Relaxed structures: Pm-3m HoTl(110) on Fm-3m HfN(100)

3 cells of HoTl(110) on 6 of HfN(100), with [1-11] along [011]; the film is strained by +4.8% and −1.2% in the plane and −2.3% along its normal. The learned potential PET-MAD placed the film on the substrate, for up to three pairs of terminations. DFT then relaxed up to 6 Å on each side of the interface, with the rest of the substrate held and the rest of the film rigid, and the same atoms of each slab alone.

The interface (36 Hf, 15 Ho, 36 N and 15 Tl atoms), relaxed in r2SCAN+rVV10:
102
Lattice="6.3839 0 0 0 9.5759 0 0 0 38.4" pbc="T T F"
N 0.007 0 6.843
N 3.199 0 6.843
N 0.007 3.192 6.843
N 3.199 3.192 6.843
N 0.007 6.384 6.843
N 3.199 6.384 6.843
Hf 1.601 1.596 7.045
Hf 4.793 1.596 7.045
Hf 1.601 4.788 7.045
Hf 4.793 4.788 7.045
Hf 1.601 7.98 7.045
Hf 4.793 7.98 7.045
N 1.6 1.595 9.183
N 4.792 1.595 9.183
Hf 0.002 3.191 9.204
Hf 3.194 3.191 9.204
N 1.6 4.787 9.183
N 4.792 4.787 9.183
Hf 0.002 6.383 9.204
Hf 3.194 6.383 9.204
N 1.6 7.979 9.183
N 4.792 7.979 9.183
Hf 0.002 9.575 9.204
Hf 3.194 9.575 9.204
N 0 0 11.456
N 3.192 0 11.456
Hf 1.596 1.596 11.456
Hf 4.788 1.596 11.456
N 0 3.192 11.456
N 3.192 3.192 11.456
Hf 1.596 4.788 11.456
Hf 4.788 4.788 11.456
N 0 6.384 11.456
N 3.192 6.384 11.456
Hf 1.596 7.98 11.456
Hf 4.788 7.98 11.456
N 1.596 1.597 13.674
N 4.788 1.596 13.7
Hf 3.196 3.193 13.73
Hf 6.379 3.195 13.73
N 1.596 4.791 13.705
N 4.787 4.782 13.669
Hf 3.197 6.382 13.732
Hf 6.379 6.387 13.732
N 1.596 7.977 13.705
N 4.788 7.987 13.669
Hf 3.196 9.574 13.73
Hf 6.38 9.575 13.73
Hf 1.596 1.597 15.923
Hf 4.782 4.802 15.926
Hf 4.793 7.967 15.926
N 3.196 0 16.037
Hf 4.788 1.597 16.001
N 3.19 3.195 16.044
N 6.379 3.194 16.037
Hf 1.589 4.777 16.007
Hf 1.603 7.992 16.007
N 0.001 9.574 16.043
N 0.023 6.385 16.053
N 3.168 6.385 16.053
N 1.596 1.597 18.033
N 4.785 4.821 18.055
N 4.791 7.948 18.055
Hf 0.021 0.01 18.313
Hf 3.213 0.005 18.3
N 4.788 1.597 18.322
Hf 3.171 3.184 18.314
Hf 6.363 3.19 18.3
N 1.577 4.752 18.282
Hf 3.198 6.375 18.313
Hf 6.378 6.394 18.314
N 1.614 8.018 18.281
Ho 1.418 4.713 20.841
Tl 4.569 4.675 20.845
Ho 1.776 8.059 20.84
Tl 5.009 8.098 20.842
Tl 1.597 1.599 20.876
Ho 4.789 1.597 20.867
Tl 1.608 6.39 23.543
Ho 4.802 6.387 23.457
Ho 0.388 0.049 23.598
Ho 2.821 3.152 23.598
Tl 6.031 3.252 23.559
Tl 3.561 9.521 23.558
Tl 1.607 1.598 26.167
Ho 4.799 1.598 26.167
Ho 0.543 4.79 26.167
Tl 3.735 4.79 26.167
Ho 2.671 7.981 26.167
Tl 5.863 7.981 26.167
Ho 0.547 0.003 28.777
Tl 3.74 0 28.776
Ho 2.675 3.195 28.777
Tl 5.868 3.192 28.776
Tl 1.612 6.384 28.776
Ho 4.803 6.386 28.777
Ho 4.799 1.593 31.408
Ho 0.543 4.785 31.408
Ho 2.671 7.977 31.408
Tl 1.61 1.593 31.508
Tl 3.738 4.785 31.508
Tl 5.866 7.977 31.508

The strained slab of Pm-3m HoTl(110) alone (15 Ho and 15 Tl atoms), relaxed in r2SCAN+rVV10:
30
Lattice="6.3839 0 0 0 9.5759 0 0 0 24" pbc="T T F"
Tl 1.711 1.5 6.646
Tl 3.84 4.7 6.647
Tl 5.981 7.899 6.648
Ho 4.889 1.549 6.804
Ho 0.639 4.736 6.798
Ho 2.784 7.918 6.801
Ho 2.696 3.175 9.403
Tl 5.889 3.182 9.403
Tl 1.636 6.373 9.402
Ho 4.828 6.367 9.403
Ho 0.57 9.56 9.4
Tl 3.762 9.565 9.404
Tl 1.615 1.603 11.988
Ho 4.807 1.603 11.988
Ho 0.551 4.795 11.988
Tl 3.743 4.795 11.988
Ho 2.679 7.987 11.988
Tl 5.871 7.987 11.988
Ho 0.554 0.008 14.599
Tl 3.747 0.006 14.597
Ho 2.682 3.2 14.599
Tl 5.875 3.198 14.597
Tl 1.619 6.39 14.597
Ho 4.81 6.392 14.599
Ho 4.807 1.599 17.229
Ho 0.551 4.791 17.229
Ho 2.679 7.983 17.229
Tl 1.618 1.598 17.33
Tl 3.746 4.79 17.33
Tl 5.874 7.982 17.33
